Relaxed crystal structures

TlAg7Ga8O16 (C2/m), relaxed in r2SCANh:
{"group": "C2/m", "cell": {"a": 10.334, "b": 11.928, "c": 7.174, "beta": 118.83}, "sites": [["Tl", "2a", 0, 0, 0], ["Ag", "2b", 0, 0.5, 0], ["Ag", "4g", 0, 0.2513, 0], ["Ag", "8j", 0.2473, 0.3732, 0.9931], ["Ga", "2c", 0, 0, 0.5], ["Ga", "2d", 0, 0.5, 0.5], ["Ga", "4h", 0, 0.251, 0.5], ["Ga", "8j", 0.2456, 0.3745, 0.4853], ["O", "4i", 0.1259, 0, 0.3756], ["O", "4i", 0.3954, 0, 0.6722], ["O", "8j", 0.1129, 0.2488, 0.3383], ["O", "8j", 0.1365, 0.1289, 0.6705], ["O", "8j", 0.1381, 0.3761, 0.6564]]}

Ag8BiGa7O16 (C2/m), relaxed in r2SCANh:
{"group": "C2/m", "cell": {"a": 10.587, "b": 12.2, "c": 7.141, "beta": 119.5}, "sites": [["Ag", "2a", 0, 0, 0], ["Ag", "2b", 0, 0.5, 0], ["Ag", "4g", 0, 0.2484, 0], ["Ag", "8j", 0.2432, 0.3715, 0.9923], ["Bi", "2c", 0, 0, 0.5], ["Ga", "2d", 0, 0.5, 0.5], ["Ga", "4h", 0, 0.2546, 0.5], ["Ga", "8j", 0.2412, 0.3721, 0.4963], ["O", "4i", 0.1371, 0, 0.3328], ["O", "4i", 0.3895, 0, 0.6647], ["O", "8j", 0.1104, 0.2476, 0.3391], ["O", "8j", 0.1326, 0.3767, 0.6557], ["O", "8j", 0.1542, 0.1427, 0.6728]]}

Ag8Ga7BO16 (C2/m), relaxed in r2SCANh:
{"group": "C2/m", "cell": {"a": 10.163, "b": 11.696, "c": 7.037, "beta": 118.94}, "sites": [["Ag", "2a", 0, 0, 0], ["Ag", "2b", 0, 0.5, 0], ["Ag", "4g", 0, 0.2487, 0], ["Ag", "8j", 0.2448, 0.3771, 0.9915], ["Ga", "2c", 0, 0, 0.5], ["Ga", "4h", 0, 0.2537, 0.5], ["Ga", "8j", 0.2436, 0.3773, 0.4956], ["B", "2d", 0, 0.5, 0.5], ["O", "4i", 0.1143, 0, 0.3413], ["O", "4i", 0.4035, 0, 0.6587], ["O", "8j", 0.1138, 0.2482, 0.3385], ["O", "8j", 0.1244, 0.3896, 0.6505], ["O", "8j", 0.1402, 0.1268, 0.6664]]}

Ag8InGa7O16 (C2/m), relaxed in r2SCANh:
{"group": "C2/m", "cell": {"a": 10.444, "b": 12.054, "c": 7.11, "beta": 119.28}, "sites": [["Ag", "2a", 0, 0, 0], ["Ag", "2b", 0, 0.5, 0], ["Ag", "4g", 0, 0.2493, 0], ["Ag", "8j", 0.247, 0.3735, 0.9961], ["In", "2c", 0, 0, 0.5], ["Ga", "2d", 0, 0.5, 0.5], ["Ga", "4h", 0, 0.2523, 0.5], ["Ga", "8j", 0.2457, 0.3736, 0.4981], ["O", "4i", 0.1254, 0, 0.3361], ["O", "4i", 0.3885, 0, 0.6631], ["O", "8j", 0.1118, 0.2489, 0.3387], ["O", "8j", 0.135, 0.3759, 0.6586], ["O", "8j", 0.1454, 0.1342, 0.6667]]}

Ag8Ga7AlO16 (C2/m), relaxed in r2SCANh:
{"group": "C2/m", "cell": {"a": 10.271, "b": 11.859, "c": 7.063, "beta": 118.97}, "sites": [["Ag", "2a", 0, 0, 0], ["Ag", "2b", 0, 0.5, 0], ["Ag", "4g", 0, 0.2498, 0], ["Ag", "8j", 0.2489, 0.3754, 0.9978], ["Ga", "2c", 0, 0, 0.5], ["Ga", "4h", 0, 0.2508, 0.5], ["Ga", "8j", 0.2483, 0.3756, 0.4989], ["Al", "2d", 0, 0.5, 0.5], ["O", "4i", 0.1136, 0, 0.3395], ["O", "4i", 0.3924, 0, 0.6601], ["O", "8j", 0.1132, 0.2496, 0.3387], ["O", "8j", 0.1335, 0.379, 0.6586], ["O", "8j", 0.1379, 0.1254, 0.6627]]}

NaAg7Ga8O16 (C2/m), relaxed in r2SCANh:
{"group": "C2/m", "cell": {"a": 10.328, "b": 11.929, "c": 7.075, "beta": 119.09}, "sites": [["Na", "2a", 0, 0, 0], ["Ag", "2b", 0, 0.5, 0], ["Ag", "4g", 0, 0.2524, 0], ["Ag", "8j", 0.247, 0.3734, 0.9981], ["Ga", "2c", 0, 0, 0.5], ["Ga", "2d", 0, 0.5, 0.5], ["Ga", "4h", 0, 0.2506, 0.5], ["Ga", "8j", 0.2487, 0.1239, 0.5009], ["O", "4i", 0.1149, 0, 0.3474], ["O", "4i", 0.3896, 0, 0.6642], ["O", "8j", 0.113, 0.2503, 0.3382], ["O", "8j", 0.1369, 0.1269, 0.6655], ["O", "8j", 0.1377, 0.3755, 0.6611]]}

LiAg7Ga8O16 (C2/m), relaxed in r2SCANh:
{"group": "C2/m", "cell": {"a": 10.315, "b": 11.911, "c": 7.025, "beta": 119.33}, "sites": [["Li", "2a", 0, 0, 0], ["Ag", "2b", 0, 0.5, 0], ["Ag", "4g", 0, 0.2514, 0], ["Ag", "8j", 0.2495, 0.3749, 0.0026], ["Ga", "2c", 0, 0, 0.5], ["Ga", "2d", 0, 0.5, 0.5], ["Ga", "4h", 0, 0.2502, 0.5], ["Ga", "8j", 0.2453, 0.1232, 0.4904], ["O", "4i", 0.106, 0, 0.3209], ["O", "4i", 0.3849, 0, 0.6576], ["O", "8j", 0.1128, 0.2512, 0.3384], ["O", "8j", 0.1372, 0.1246, 0.6594], ["O", "8j", 0.1374, 0.3749, 0.6643]]}

Ag8ScGa7O16 (C2/m), relaxed in r2SCANh:
{"group": "C2/m", "cell": {"a": 10.407, "b": 12.014, "c": 7.098, "beta": 119.25}, "sites": [["Ag", "2a", 0, 0, 0], ["Ag", "2b", 0, 0.5, 0], ["Ag", "4g", 0, 0.2495, 0], ["Ag", "8j", 0.2479, 0.3739, 0.9976], ["Sc", "2c", 0, 0, 0.5], ["Ga", "2d", 0, 0.5, 0.5], ["Ga", "4h", 0, 0.2516, 0.5], ["Ga", "8j", 0.2471, 0.374, 0.499], ["O", "4i", 0.1215, 0, 0.3366], ["O", "4i", 0.3878, 0, 0.6624], ["O", "8j", 0.112, 0.2491, 0.3389], ["O", "8j", 0.1355, 0.3757, 0.6596], ["O", "8j", 0.143, 0.1314, 0.665]]}
